Relaxed structures from a DFT study of the ligand transfer O* + SF4 → O-SF3* + F*, which hands F to a top In atom (originally bonded to 5 O) on bare bixbyite In2O3(111)

They can include metastable forms and reference structures, such as a clean host or a free molecule. Learned potentials proposed many of the starting structures, and made any amorphous part.

A slab (F4In48O72S), relaxed in r2SCAN+rVV10 with the first 40 atoms held:
125
Lattice="14.3236 0 0 -7.1618 12.4046 0 0 0 25" pbc="T T F"
O -0.072 6.263 6
O 1.769 9.211 6
O -1.705 9.331 6
O 3.417 6.011 6.369
O -3.668 6.436 6.37
O 0.243 12.359 6.369
O 10.505 0.03 6.508
O 8.788 2.981 6.468
O 1.933 3.287 6.508
O 5.347 3.3 6.468
O 7.343 6.12 6.468
O 9.039 9.083 6.508
In -0.003 8.268 6.784
In 6.966 1.944 6.857
In 9.152 5.06 6.857
In 5.36 5.396 6.857
In -1.804 5.543 6.966
In 3.259 8.071 6.965
In -1.463 11.191 6.966
In 10.611 2.016 7.104
In 3.6 2.203 7.105
In 1.517 5.307 7.093
In 7.267 8.181 7.105
In -3.327 8.433 7.094
In 1.802 11.065 7.093
In 0.326 2.225 7.333
In -5.4 11.005 7.333
In 5.066 11.575 7.333
O 1.904 0.682 7.372
O 12.775 1.308 7.37
O 6.798 10.41 7.373
O 5.116 0.781 7.595
O 11.085 4.04 7.595
O 5.277 7.579 7.595
O -0.346 4.232 7.854
O 3.665 9.989 7.854
O -3.326 10.585 7.854
O 1.596 7.308 8.069
O -1.633 7.364 8.07
O 0.03 10.133 8.069
O 8.791 5.149 8.948
O 7.215 2.198 8.957
O 5.452 5.053 8.959
O 10.521 1.809 9.228
O 3.474 2.38 9.235
O 7.488 8.204 9.233
O 1.942 4.859 9.359
O -3.91 8.301 9.378
O 1.966 11.64 9.372
O 0.306 1.984 9.459
O -5.582 11.132 9.474
O 5.281 11.677 9.471
In 10.526 3.981 9.747
In 2.042 0.823 9.804
In 5.348 1.3 9.754
In 12.583 1.358 9.832
In 5.601 7.128 9.756
In 6.856 10.218 9.836
In 0.002 4.128 9.966
In 7.159 4.14 9.973
In -3.558 10.327 9.988
In 3.572 10.335 9.979
In 1.739 6.906 10.116
In -2.045 7.426 10.125
In 0.29 10.454 10.125
In 8.72 1.149 10.173
In 3.792 4.284 10.194
In 8.971 6.976 10.186
O -0.292 6.253 10.449
O 1.866 8.996 10.489
O -1.57 9.54 10.517
O -1.934 3.394 10.576
O 5.18 9.034 10.584
O -3.249 12.381 10.595
O 6.818 0.077 10.728
O 10.819 5.86 10.69
O 3.801 6.457 10.716
O 5.511 3.121 10.985
O 8.863 3.215 10.98
O 7.102 6.076 10.989
O 1.595 0.918 11.847
O 12.725 0.954 11.881
O 7.148 10.53 11.885
O 0.345 4.025 12.084
O -3.773 10.131 12.145
O 3.478 10.68 12.104
O 9.086 0.703 12.318
O 9.216 7.507 12.343
O 3.237 4.233 12.36
O -1.929 7.487 12.402
In -0.332 6.021 12.597
O 1.529 6.97 12.574
In 2.067 9.106 12.624
O 0.321 10.303 12.556
In -1.758 9.561 12.697
In 7.139 0.101 12.825
In 10.73 6.057 12.824
In 3.705 6.256 12.847
In -3.898 12.263 12.78
In -1.521 2.955 12.86
In 5.358 9.596 12.856
In 11.072 0.19 12.99
In 1.794 2.733 12.975
In 8.644 9.48 13.001
In 8.981 2.888 13.083
In 5.176 3.208 13.085
In 7.36 6.332 13.09
In 7.152 12.401 13.162
O -1.935 4.96 13.442
O 3.804 8.24 13.436
O 3.659 1.821 13.531
O 6.998 2.149 13.459
O 8.979 4.978 13.463
O 5.537 5.287 13.471
O 10.907 2.249 13.592
O 6.925 8.317 13.587
O -1.869 11.743 13.599
O 0.073 1.998 13.946
O -5.455 11.359 13.941
O 5.394 11.448 13.946
F -1.831 9.297 14.748
F -0.363 11.273 15.317
S -1.955 11.429 15.417
F 5.3 0.58 15.707
F -1.787 11.095 17.02

A slab (F4In48O72S), relaxed in r2SCAN+rVV10 with the first 40 atoms held:
125
Lattice="14.3236 0 0 -7.1618 12.4046 0 0 0 25" pbc="T T F"
O -0.072 6.263 6
O 1.769 9.211 6
O -1.705 9.331 6
O 3.417 6.011 6.369
O -3.668 6.436 6.37
O 0.243 12.359 6.369
O 10.505 0.03 6.508
O 8.788 2.981 6.468
O 1.933 3.287 6.508
O 5.347 3.3 6.468
O 7.343 6.12 6.468
O 9.039 9.083 6.508
In -0.003 8.268 6.784
In 6.966 1.944 6.857
In 9.152 5.06 6.857
In 5.36 5.396 6.857
In -1.804 5.543 6.966
In 3.259 8.071 6.965
In -1.463 11.191 6.966
In 10.611 2.016 7.104
In 3.6 2.203 7.105
In 1.517 5.307 7.093
In 7.267 8.181 7.105
In -3.327 8.433 7.094
In 1.802 11.065 7.093
In 0.326 2.225 7.333
In -5.4 11.005 7.333
In 5.066 11.575 7.333
O 1.904 0.682 7.372
O 12.775 1.308 7.37
O 6.798 10.41 7.373
O 5.116 0.781 7.595
O 11.085 4.04 7.595
O 5.277 7.579 7.595
O -0.346 4.232 7.854
O 3.665 9.989 7.854
O -3.326 10.585 7.854
O 1.596 7.308 8.069
O -1.633 7.364 8.07
O 0.03 10.133 8.069
O 8.791 5.151 8.947
O 7.213 2.199 8.956
O 5.45 5.052 8.959
O 10.522 1.811 9.227
O 3.472 2.379 9.235
O 7.488 8.203 9.232
O 1.942 4.859 9.359
O -3.908 8.307 9.383
O 1.967 11.641 9.369
O 0.309 1.983 9.461
O -5.581 11.132 9.476
O 5.28 11.677 9.469
In 10.527 3.984 9.746
In 2.044 0.821 9.816
In 5.343 1.3 9.752
In 12.584 1.359 9.829
In 5.6 7.126 9.755
In 6.854 10.216 9.83
In 0.003 4.127 9.968
In 7.158 4.141 9.972
In -3.556 10.333 9.996
In 3.571 10.335 9.978
In 1.737 6.906 10.117
In -2.045 7.43 10.127
In 0.293 10.451 10.12
In 8.721 1.151 10.164
In 3.79 4.282 10.195
In 8.971 6.978 10.185
O -0.293 6.254 10.45
O 1.863 8.996 10.491
O -1.565 9.544 10.524
O -1.934 3.395 10.576
O 5.176 9.031 10.579
O -3.246 12.382 10.605
O 6.818 0.073 10.714
O 10.818 5.862 10.688
O 3.799 6.455 10.717
O 5.51 3.118 10.987
O 8.862 3.217 10.976
O 7.1 6.075 10.988
O 1.606 0.919 11.859
O 12.722 0.956 11.878
O 7.138 10.528 11.877
O 0.345 4.027 12.086
O 3.477 10.679 12.1
O -3.771 10.132 12.16
O 9.082 0.705 12.309
O 9.212 7.508 12.341
O 3.236 4.229 12.361
O -1.932 7.491 12.401
In -0.335 6.023 12.598
O 1.529 6.969 12.574
In 2.069 9.104 12.625
O 0.333 10.308 12.582
In -1.753 9.566 12.704
In 7.127 0.108 12.798
In 10.728 6.06 12.822
In 3.703 6.254 12.847
In -3.89 12.259 12.824
In -1.524 2.957 12.859
In 5.355 9.597 12.853
In 11.067 0.191 12.984
In 1.793 2.732 12.983
In 8.636 9.482 12.996
In 8.979 2.889 13.078
In 5.172 3.207 13.088
In 7.357 6.332 13.088
In 14.305 0 13.156
O -1.939 4.962 13.441
O 3.804 8.239 13.437
O 6.996 2.147 13.455
O 8.976 4.979 13.462
O 5.535 5.286 13.473
O 3.66 1.824 13.558
O 10.903 2.248 13.59
O 6.919 8.316 13.584
O -1.85 11.721 13.601
O 0.066 2.001 13.946
O -5.486 11.358 13.932
O 5.386 11.45 13.943
F -1.727 9.25 14.756
S -1.582 11.348 15.445
F -3.134 11.153 15.492
F 5.511 0.496 15.772
F -1.539 10.974 17.04

A slab (F4In48O72S), relaxed in r2SCAN+rVV10 with the first 40 atoms held:
125
Lattice="14.3236 0 0 -7.1618 12.4046 0 0 0 25" pbc="T T F"
O -0.072 6.263 6
O 1.769 9.211 6
O -1.705 9.331 6
O 3.417 6.011 6.369
O -3.668 6.436 6.37
O 0.243 12.359 6.369
O 10.505 0.03 6.508
O 8.788 2.981 6.468
O 1.933 3.287 6.508
O 5.347 3.3 6.468
O 7.343 6.12 6.468
O 9.039 9.083 6.508
In -0.003 8.268 6.784
In 6.966 1.944 6.857
In 9.152 5.06 6.857
In 5.36 5.396 6.857
In -1.804 5.543 6.966
In 3.259 8.071 6.965
In -1.463 11.191 6.966
In 10.611 2.016 7.104
In 3.6 2.203 7.105
In 1.517 5.307 7.093
In 7.267 8.181 7.105
In -3.327 8.433 7.094
In 1.802 11.065 7.093
In 0.326 2.225 7.333
In -5.4 11.005 7.333
In 5.066 11.575 7.333
O 1.904 0.682 7.372
O 12.775 1.308 7.37
O 6.798 10.41 7.373
O 5.116 0.781 7.595
O 11.085 4.04 7.595
O 5.277 7.579 7.595
O -0.346 4.232 7.854
O 3.665 9.989 7.854
O -3.326 10.585 7.854
O 1.596 7.308 8.069
O -1.633 7.364 8.07
O 0.03 10.133 8.069
O 7.205 2.206 8.965
O 5.44 5.042 8.968
O 8.806 5.144 8.951
O 10.514 1.815 9.231
O 3.478 2.386 9.24
O 7.489 8.213 9.228
O 1.932 4.857 9.388
O -3.912 8.297 9.358
O 1.974 11.645 9.363
O 0.308 1.989 9.471
O -5.596 11.15 9.472
O 5.275 11.68 9.463
In 2.046 0.836 9.833
In 5.348 1.3 9.766
In 12.577 1.361 9.823
In 10.522 3.989 9.752
In 5.595 7.117 9.761
In 6.844 10.218 9.819
In -0.007 4.139 9.974
In 7.149 4.135 9.988
In -3.582 10.334 9.963
In 3.574 10.335 9.972
In 1.737 6.906 10.119
In -2.05 7.445 10.117
In 0.305 10.457 10.114
In 8.714 1.145 10.19
In 3.79 4.269 10.235
In 8.974 6.977 10.168
O -0.314 6.286 10.483
O 1.866 8.993 10.486
O -1.571 9.536 10.48
O -1.938 3.404 10.573
O 5.172 9.022 10.574
O -3.254 12.375 10.588
O 6.824 0.063 10.705
O 10.849 5.887 10.705
O 3.787 6.438 10.729
O 5.5 3.113 11.044
O 8.863 3.218 10.984
O 7.125 6.084 10.955
O 1.686 0.963 11.902
O 12.718 0.964 11.869
O 7.112 10.566 11.859
O 0.33 4.057 12.095
O -3.844 10.069 12.08
O 3.485 10.69 12.084
O 9.043 0.684 12.337
O 9.204 7.499 12.334
O 3.255 4.175 12.434
In -0.339 6.055 12.622
O 1.539 6.961 12.586
O -1.914 7.592 12.578
In 2.081 9.111 12.622
In -1.765 9.671 12.615
O 0.348 10.273 12.587
In 7.048 0.094 12.833
In -1.548 2.97 12.844
In 10.714 6.07 12.836
In -3.868 12.183 12.813
In 3.684 6.27 12.864
In 5.342 9.617 12.854
In 11.051 0.2 12.975
In 1.751 2.772 13.027
In 8.599 9.483 12.957
In 8.956 2.878 13.088
In 7.377 6.37 13.061
In 14.305 0.008 13.158
In 5.234 3.318 13.19
O 5.552 5.415 13.341
O -1.947 4.987 13.435
O 3.795 8.263 13.449
O -1.906 11.607 13.423
O 6.987 2.14 13.453
O 8.97 4.979 13.456
O 10.892 2.26 13.572
O 6.912 8.347 13.568
O 3.64 1.764 13.76
O 0.031 2.005 13.935
O -5.485 11.332 13.912
O 5.377 11.47 13.941
F 4.912 3.488 15.291
F 2.598 2.997 15.469
S 3.763 1.869 15.651
F 2.636 0.737 15.807
F 3.693 2.227 17.253

A slab (F4In48O72S), relaxed in r2SCAN+rVV10 with the first 40 atoms held:
125
Lattice="14.3236 0 0 -7.1618 12.4046 0 0 0 25" pbc="T T F"
O -0.072 6.263 6
O 1.769 9.211 6
O -1.705 9.331 6
O 3.417 6.011 6.369
O -3.668 6.436 6.37
O 0.243 12.359 6.369
O 10.505 0.03 6.508
O 8.788 2.981 6.468
O 1.933 3.287 6.508
O 5.347 3.3 6.468
O 7.343 6.12 6.468
O 9.039 9.083 6.508
In -0.003 8.268 6.784
In 6.966 1.944 6.857
In 9.152 5.06 6.857
In 5.36 5.396 6.857
In -1.804 5.543 6.966
In 3.259 8.071 6.965
In -1.463 11.191 6.966
In 10.611 2.016 7.104
In 3.6 2.203 7.105
In 1.517 5.307 7.093
In 7.267 8.181 7.105
In -3.327 8.433 7.094
In 1.802 11.065 7.093
In 0.326 2.225 7.333
In -5.4 11.005 7.333
In 5.066 11.575 7.333
O 1.904 0.682 7.372
O 12.775 1.308 7.37
O 6.798 10.41 7.373
O 5.116 0.781 7.595
O 11.085 4.04 7.595
O 5.277 7.579 7.595
O -0.346 4.232 7.854
O 3.665 9.989 7.854
O -3.326 10.585 7.854
O 1.596 7.308 8.069
O -1.633 7.364 8.07
O 0.03 10.133 8.069
O 7.256 2.194 8.949
O 5.474 5.046 8.949
O 8.821 5.147 8.982
O 10.506 1.844 9.244
O 3.484 2.364 9.228
O 7.478 8.188 9.245
O 1.935 4.865 9.321
O 1.989 11.639 9.346
O -3.919 8.29 9.388
O 0.305 1.981 9.466
O -5.597 11.158 9.478
O 5.28 11.686 9.471
In 5.345 1.27 9.751
In 12.58 1.369 9.822
In 10.546 4.022 9.784
In 5.547 7.127 9.758
In 6.859 10.22 9.842
In 2.039 0.851 9.902
In 0.02 4.129 9.969
In 7.166 4.122 9.971
In -3.601 10.336 9.986
In 3.585 10.336 9.969
In 8.717 1.129 10.142
In 3.807 4.28 10.133
In 1.749 6.902 10.121
In -2.025 7.449 10.109
In 0.316 10.439 10.107
In 8.957 6.975 10.214
O -0.322 6.26 10.474
O 1.89 9.012 10.459
O -1.577 9.547 10.476
O -1.933 3.408 10.57
O 5.189 9.04 10.584
O -3.257 12.366 10.625
O 6.836 0.048 10.686
O 3.786 6.437 10.745
O 10.834 5.93 10.787
O 5.594 3.058 10.966
O 7.06 6.061 10.991
O 8.879 3.268 11.062
O 12.719 0.981 11.877
O 7.132 10.546 11.892
O 1.652 0.997 11.951
O 0.348 4.019 12.073
O -3.859 9.996 12.108
O 3.504 10.674 12.105
O 3.323 4.09 12.154
O 9.066 0.597 12.286
O 9.044 7.358 12.427
O 1.507 7 12.46
In -0.277 5.985 12.633
O -1.791 7.633 12.584
In 2.11 9.075 12.598
In -1.766 9.697 12.611
O 0.369 10.264 12.573
In 7.041 0.025 12.81
In -1.513 2.977 12.842
In -3.455 6.36 12.906
In 5.317 9.627 12.865
In -3.853 12.31 12.897
In 11.1 0.175 12.986
In 8.946 2.612 13.043
In 5.155 3.173 13.046
In 3.473 6.08 12.976
In 7.056 6.52 13.03
In 8.614 9.504 13.027
In 0.028 0.052 13.169
In 1.828 2.893 13.185
O -1.965 4.987 13.392
O 3.816 8.155 13.391
O -1.91 11.598 13.432
O 6.975 2.071 13.47
O 5.493 5.256 13.502
O 10.883 2.236 13.621
O 3.676 1.859 13.695
O 6.877 8.436 13.691
O 0.037 2.04 13.977
O 8.977 4.773 13.97
O -5.448 11.367 13.959
O 5.417 11.478 13.957
F 2.17 4.888 14.291
F 10.279 6.676 14.918
S 9.338 4.892 15.421
F 8.538 3.572 15.932
F 8.217 5.846 15.973

A slab (F4In48O72S), relaxed in r2SCAN+rVV10 with the first 40 atoms held:
125
Lattice="14.3236 0 0 -7.1618 12.4046 0 0 0 25" pbc="T T F"
O -0.072 6.263 6
O 1.769 9.211 6
O -1.705 9.331 6
O 3.417 6.011 6.369
O -3.668 6.436 6.37
O 0.243 12.359 6.369
O 10.505 0.03 6.508
O 8.788 2.981 6.468
O 1.933 3.287 6.508
O 5.347 3.3 6.468
O 7.343 6.12 6.468
O 9.039 9.083 6.508
In -0.003 8.268 6.784
In 6.966 1.944 6.857
In 9.152 5.06 6.857
In 5.36 5.396 6.857
In -1.804 5.543 6.966
In 3.259 8.071 6.965
In -1.463 11.191 6.966
In 10.611 2.016 7.104
In 3.6 2.203 7.105
In 1.517 5.307 7.093
In 7.267 8.181 7.105
In -3.327 8.433 7.094
In 1.802 11.065 7.093
In 0.326 2.225 7.333
In -5.4 11.005 7.333
In 5.066 11.575 7.333
O 1.904 0.682 7.372
O 12.775 1.308 7.37
O 6.798 10.41 7.373
O 5.116 0.781 7.595
O 11.085 4.04 7.595
O 5.277 7.579 7.595
O -0.346 4.232 7.854
O 3.665 9.989 7.854
O -3.326 10.585 7.854
O 1.596 7.308 8.069
O -1.633 7.364 8.07
O 0.03 10.133 8.069
O 7.249 2.158 8.951
O 5.477 5.059 8.953
O 8.81 5.168 8.953
O 10.536 1.815 9.22
O 3.491 2.358 9.223
O 7.474 8.205 9.239
O 1.928 4.861 9.328
O -3.913 8.316 9.41
O 1.969 11.648 9.357
O 0.3 1.981 9.457
O -5.572 11.149 9.492
O 5.278 11.676 9.477
In 10.544 3.994 9.748
In 2.039 0.86 9.845
In 5.377 1.277 9.768
In 12.582 1.36 9.835
In 5.563 7.12 9.792
In 6.855 10.215 9.838
In 0.012 4.121 9.977
In 7.185 4.138 9.965
In -3.564 10.345 9.984
In 3.569 10.34 9.988
In 3.807 4.279 10.129
In 1.741 6.9 10.129
In -2.053 7.39 10.104
In 0.303 10.464 10.1
In 8.744 1.159 10.159
In 8.954 6.99 10.205
O -0.323 6.251 10.48
O 1.848 9.018 10.489
O -1.563 9.5 10.454
O -1.933 3.395 10.578
O 5.171 9.041 10.593
O -3.245 12.38 10.623
O 10.825 5.883 10.717
O 6.828 0.032 10.821
O 3.775 6.43 10.76
O 5.591 3.08 10.93
O 8.894 3.241 10.973
O 7.107 6.079 10.997
O 1.602 1.015 11.893
O 12.738 0.955 11.887
O 7.157 10.513 11.883
O 0.336 4.012 12.089
O 3.453 10.656 12.136
O 9.205 0.732 12.229
O 3.323 4.042 12.151
O -3.66 10.202 12.236
O 9.241 7.55 12.347
O 1.482 6.987 12.495
In -0.317 5.974 12.641
O -1.911 7.509 12.586
In 2.092 9.054 12.624
In -1.707 9.534 12.564
O 0.265 10.252 12.624
In 10.706 6.058 12.849
In -3.974 12.323 12.785
In 7.359 0.072 12.905
In -1.499 2.949 12.876
In 5.332 9.538 12.868
In 11.104 0.181 13.016
In 5.201 3.164 13.014
In 3.512 6.055 12.988
In 8.623 9.471 13.014
In 9.016 2.902 13.074
In 7.279 6.299 13.103
In -0.007 0.021 13.152
In 1.836 2.89 13.175
O 7.037 2.133 13.399
O -1.962 4.954 13.444
O 3.795 8.134 13.413
O 8.952 4.998 13.466
O 5.49 5.227 13.469
O 3.746 1.75 13.644
O 10.927 2.25 13.624
O 6.921 8.293 13.603
O -5.474 11.341 13.932
O 5.418 11.415 13.932
O 0.082 2 13.985
O -1.89 11.644 14.009
F 2.227 4.825 14.309
F 0.445 12.054 14.923
S -1.688 12.025 15.44
F -3.19 11.88 15.95
F -1.273 10.661 16.11

A slab (F4In48O72S), relaxed in r2SCAN+rVV10 with the first 40 atoms held:
125
Lattice="14.3236 0 0 -7.1618 12.4046 0 0 0 25" pbc="T T F"
O -0.072 6.263 6
O 1.769 9.211 6
O -1.705 9.331 6
O 3.417 6.011 6.369
O -3.668 6.436 6.37
O 0.243 12.359 6.369
O 10.505 0.03 6.508
O 8.788 2.981 6.468
O 1.933 3.287 6.508
O 5.347 3.3 6.468
O 7.343 6.12 6.468
O 9.039 9.083 6.508
In -0.003 8.268 6.784
In 6.966 1.944 6.857
In 9.152 5.06 6.857
In 5.36 5.396 6.857
In -1.804 5.543 6.966
In 3.259 8.071 6.965
In -1.463 11.191 6.966
In 10.611 2.016 7.104
In 3.6 2.203 7.105
In 1.517 5.307 7.093
In 7.267 8.181 7.105
In -3.327 8.433 7.094
In 1.802 11.065 7.093
In 0.326 2.225 7.333
In -5.4 11.005 7.333
In 5.066 11.575 7.333
O 1.904 0.682 7.372
O 12.775 1.308 7.37
O 6.798 10.41 7.373
O 5.116 0.781 7.595
O 11.085 4.04 7.595
O 5.277 7.579 7.595
O -0.346 4.232 7.854
O 3.665 9.989 7.854
O -3.326 10.585 7.854
O 1.596 7.308 8.069
O -1.633 7.364 8.07
O 0.03 10.133 8.069
O 7.249 2.156 8.953
O 5.478 5.06 8.953
O 8.811 5.167 8.953
O 10.535 1.814 9.22
O 3.49 2.358 9.224
O 7.474 8.204 9.239
O 1.929 4.861 9.327
O -3.914 8.318 9.413
O 1.968 11.649 9.358
O 0.3 1.981 9.457
O -5.572 11.147 9.492
O 5.279 11.675 9.477
In 10.544 3.994 9.747
In 2.04 0.859 9.85
In 5.376 1.277 9.77
In 12.582 1.36 9.835
In 5.564 7.121 9.792
In 6.856 10.215 9.839
In 0.012 4.121 9.975
In 7.185 4.137 9.966
In -3.564 10.348 9.985
In 3.57 10.34 9.988
In 3.808 4.28 10.128
In 1.742 6.901 10.128
In -2.053 7.389 10.102
In 0.304 10.466 10.101
In 8.744 1.159 10.163
In 8.954 6.99 10.205
O -1.563 9.499 10.447
O -0.324 6.252 10.48
O 1.85 9.018 10.486
O -1.934 3.395 10.577
O 5.172 9.042 10.594
O -3.245 12.38 10.624
O 10.826 5.883 10.718
O 6.825 0.032 10.829
O 3.775 6.433 10.758
O 5.591 3.081 10.931
O 8.895 3.241 10.973
O 7.108 6.079 10.998
O 1.597 1 11.895
O 12.735 0.954 11.886
O 7.159 10.511 11.886
O 0.335 4.01 12.085
O 3.322 4.049 12.149
O 3.455 10.656 12.135
O 9.203 0.729 12.232
O -3.652 10.21 12.244
O 9.245 7.553 12.348
O 1.481 6.989 12.494
In -0.315 5.972 12.641
O -1.908 7.51 12.592
In 2.094 9.055 12.62
In -1.703 9.533 12.553
O 0.266 10.253 12.616
In 10.708 6.058 12.848
In -3.97 12.32 12.803
In 7.354 0.077 12.913
In -1.5 2.947 12.875
In 5.333 9.537 12.868
In 11.104 0.179 13.016
In 5.2 3.162 13.016
In 3.511 6.055 12.988
In 8.624 9.47 13.019
In 9.019 2.903 13.073
In 7.278 6.297 13.105
In -0.006 0.019 13.152
In 1.835 2.887 13.166
O 7.042 2.135 13.395
O -1.961 4.953 13.444
O 3.796 8.134 13.414
O 8.953 4.999 13.466
O 5.491 5.224 13.472
O 3.733 1.758 13.617
O 10.928 2.249 13.625
O 6.921 8.291 13.606
O -5.475 11.336 13.943
O 5.418 11.414 13.933
O 0.081 2 13.982
O -1.884 11.562 14.106
F 2.219 4.829 14.304
F 0.488 11.998 14.913
S -1.568 11.657 15.562
F 5.642 0.779 15.865
F -3.053 11.511 16.139

A slab (F4In48O72S), relaxed in r2SCAN+rVV10 with the first 40 atoms held:
125
Lattice="14.3236 0 0 -7.1618 12.4046 0 0 0 25" pbc="T T F"
O -0.072 6.263 6
O 1.769 9.211 6
O -1.705 9.331 6
O 3.417 6.011 6.369
O -3.668 6.436 6.37
O 0.243 12.359 6.369
O 10.505 0.03 6.508
O 8.788 2.981 6.468
O 1.933 3.287 6.508
O 5.347 3.3 6.468
O 7.343 6.12 6.468
O 9.039 9.083 6.508
In -0.003 8.268 6.784
In 6.966 1.944 6.857
In 9.152 5.06 6.857
In 5.36 5.396 6.857
In -1.804 5.543 6.966
In 3.259 8.071 6.965
In -1.463 11.191 6.966
In 10.611 2.016 7.104
In 3.6 2.203 7.105
In 1.517 5.307 7.093
In 7.267 8.181 7.105
In -3.327 8.433 7.094
In 1.802 11.065 7.093
In 0.326 2.225 7.333
In -5.4 11.005 7.333
In 5.066 11.575 7.333
O 1.904 0.682 7.372
O 12.775 1.308 7.37
O 6.798 10.41 7.373
O 5.116 0.781 7.595
O 11.085 4.04 7.595
O 5.277 7.579 7.595
O -0.346 4.232 7.854
O 3.665 9.989 7.854
O -3.326 10.585 7.854
O 1.596 7.308 8.069
O -1.633 7.364 8.07
O 0.03 10.133 8.069
O 7.235 2.193 8.945
O 8.813 5.156 8.947
O 5.437 5.049 8.966
O 10.526 1.813 9.228
O 3.5 2.373 9.24
O 7.473 8.211 9.237
O 1.934 4.852 9.377
O -3.919 8.297 9.358
O 1.979 11.648 9.357
O 0.311 1.987 9.482
O -5.598 11.177 9.489
O 5.276 11.68 9.468
In 10.531 3.996 9.748
In 5.364 1.291 9.752
In 12.581 1.36 9.823
In 5.553 7.101 9.801
In 6.843 10.215 9.828
In 2.047 0.873 9.897
In 7.175 4.139 9.948
In -0.014 4.154 9.963
In -3.591 10.329 9.952
In 3.574 10.337 9.971
In 1.74 6.902 10.136
In -2.055 7.444 10.118
In 0.307 10.453 10.103
In 8.727 1.146 10.176
In 3.802 4.25 10.223
In 8.959 6.985 10.174
O -0.338 6.283 10.473
O 1.871 9.013 10.469
O -1.576 9.544 10.484
O -1.945 3.4 10.57
O 5.164 9.018 10.585
O -3.253 12.366 10.59
O 6.831 0.054 10.693
O 10.83 5.895 10.714
O 3.766 6.373 10.825
O 5.609 3.091 11
O 8.881 3.219 10.974
O 7.114 6.074 10.962
O 12.746 0.977 11.879
O 7.103 10.58 11.868
O 1.792 1.092 12.007
O 0.29 4.084 12.065
O -3.859 10.043 12.077
O 3.488 10.69 12.093
O 9.057 0.689 12.325
O 3.406 3.892 12.331
O 9.173 7.505 12.343
O 1.48 7.014 12.47
In -0.353 6.064 12.637
O -1.934 7.605 12.592
In 2.082 9.107 12.611
In -1.767 9.681 12.613
O 0.336 10.285 12.612
In 7.067 0.084 12.809
In -1.557 2.99 12.834
In 10.688 6.082 12.84
In -3.91 12.121 12.754
In 5.309 9.594 12.876
In 11.068 0.199 12.975
In 3.478 6.131 13.024
In 8.567 9.484 12.966
In 8.978 2.88 13.071
In 5.388 3.425 13.111
In 7.336 6.394 13.061
In -0.005 0.051 13.175
In 1.7 2.999 13.174
O -1.976 4.997 13.434
O 5.496 5.476 13.388
O 3.756 8.21 13.447
O -1.938 11.662 13.395
O 7.006 2.126 13.464
O 8.93 4.98 13.451
O 10.899 2.256 13.577
O 6.894 8.363 13.603
O -5.496 11.338 13.918
O 5.391 11.476 13.945
O 0.023 2.051 13.971
O 3.432 1.52 14.254
F 2.075 4.936 14.262
F 4.852 3.301 15.144
S 4.039 1.463 15.616
F 3.351 0.095 16.128
F 3.063 2.333 16.484

A slab (F4In48O72S), relaxed in r2SCAN+rVV10 with the first 40 atoms held:
125
Lattice="14.3236 0 0 -7.1618 12.4046 0 0 0 25" pbc="T T F"
O -0.072 6.263 6
O 1.769 9.211 6
O -1.705 9.331 6
O 3.417 6.011 6.369
O -3.668 6.436 6.37
O 0.243 12.359 6.369
O 10.505 0.03 6.508
O 8.788 2.981 6.468
O 1.933 3.287 6.508
O 5.347 3.3 6.468
O 7.343 6.12 6.468
O 9.039 9.083 6.508
In -0.003 8.268 6.784
In 6.966 1.944 6.857
In 9.152 5.06 6.857
In 5.36 5.396 6.857
In -1.804 5.543 6.966
In 3.259 8.071 6.965
In -1.463 11.191 6.966
In 10.611 2.016 7.104
In 3.6 2.203 7.105
In 1.517 5.307 7.093
In 7.267 8.181 7.105
In -3.327 8.433 7.094
In 1.802 11.065 7.093
In 0.326 2.225 7.333
In -5.4 11.005 7.333
In 5.066 11.575 7.333
O 1.904 0.682 7.372
O 12.775 1.308 7.37
O 6.798 10.41 7.373
O 5.116 0.781 7.595
O 11.085 4.04 7.595
O 5.277 7.579 7.595
O -0.346 4.232 7.854
O 3.665 9.989 7.854
O -3.326 10.585 7.854
O 1.596 7.308 8.069
O -1.633 7.364 8.07
O 0.03 10.133 8.069
O 7.247 2.186 8.941
O 5.458 5.052 8.957
O 8.811 5.158 8.954
O 10.526 1.812 9.231
O 3.495 2.371 9.227
O 7.474 8.206 9.242
O 1.925 4.861 9.351
O -3.925 8.295 9.366
O 1.983 11.643 9.365
O 0.315 1.987 9.484
O -5.598 11.177 9.487
O 5.28 11.68 9.471
In 5.37 1.276 9.738
In 12.583 1.36 9.827
In 10.532 3.993 9.751
In 5.562 7.115 9.796
In 6.852 10.221 9.839
In 2.053 0.869 9.89
In 7.181 4.131 9.951
In -0.011 4.151 9.966
In -3.593 10.33 9.96
In 3.578 10.336 9.977
In 1.741 6.903 10.132
In -2.061 7.441 10.116
In 0.309 10.447 10.109
In 8.728 1.141 10.183
In 3.805 4.271 10.151
In 8.953 6.983 10.194
O -0.336 6.284 10.472
O 1.875 9.007 10.475
O -1.577 9.539 10.478
O -1.941 3.399 10.572
O 5.178 9.034 10.592
O -3.248 12.37 10.588
O 6.838 0.052 10.702
O 10.828 5.889 10.719
O 3.776 6.403 10.789
O 5.603 3.067 10.963
O 8.88 3.214 10.981
O 7.094 6.063 10.985
O 12.75 0.972 11.884
O 7.128 10.575 11.887
O 1.795 1.077 11.999
O 0.295 4.081 12.074
O -3.862 10.066 12.086
O 3.488 10.684 12.105
O 3.366 3.977 12.206
O 9.048 0.692 12.347
O 9.169 7.493 12.357
O 1.49 6.982 12.493
In -0.364 6.061 12.629
O -1.94 7.597 12.584
In 2.091 9.084 12.615
In -1.768 9.67 12.606
O 0.346 10.265 12.607
In 7.067 0.076 12.825
In -1.543 2.982 12.846
In 10.68 6.072 12.847
In -3.869 12.174 12.785
In 5.321 9.586 12.874
In 11.073 0.194 12.983
In 5.276 3.293 13.039
In 3.5 6.098 12.996
In 8.589 9.484 12.987
In 8.964 2.874 13.08
In 1.741 2.977 13.137
In 7.305 6.343 13.086
In 0.008 0.046 13.179
O -1.979 4.99 13.436
O 3.782 8.176 13.421
O -1.922 11.635 13.378
O 6.973 2.132 13.49
O 8.926 4.968 13.468
O 5.487 5.326 13.477
O 10.9 2.253 13.572
O 6.899 8.335 13.596
O -5.457 11.365 13.946
O 5.402 11.467 13.945
O 3.713 1.91 14.026
O 0.05 2.044 13.965
F 2.232 4.825 14.32
F 4.75 0.784 15.747
S 3.658 1.917 15.697
F 4.596 3.218 15.677
F 3.82 1.994 17.375
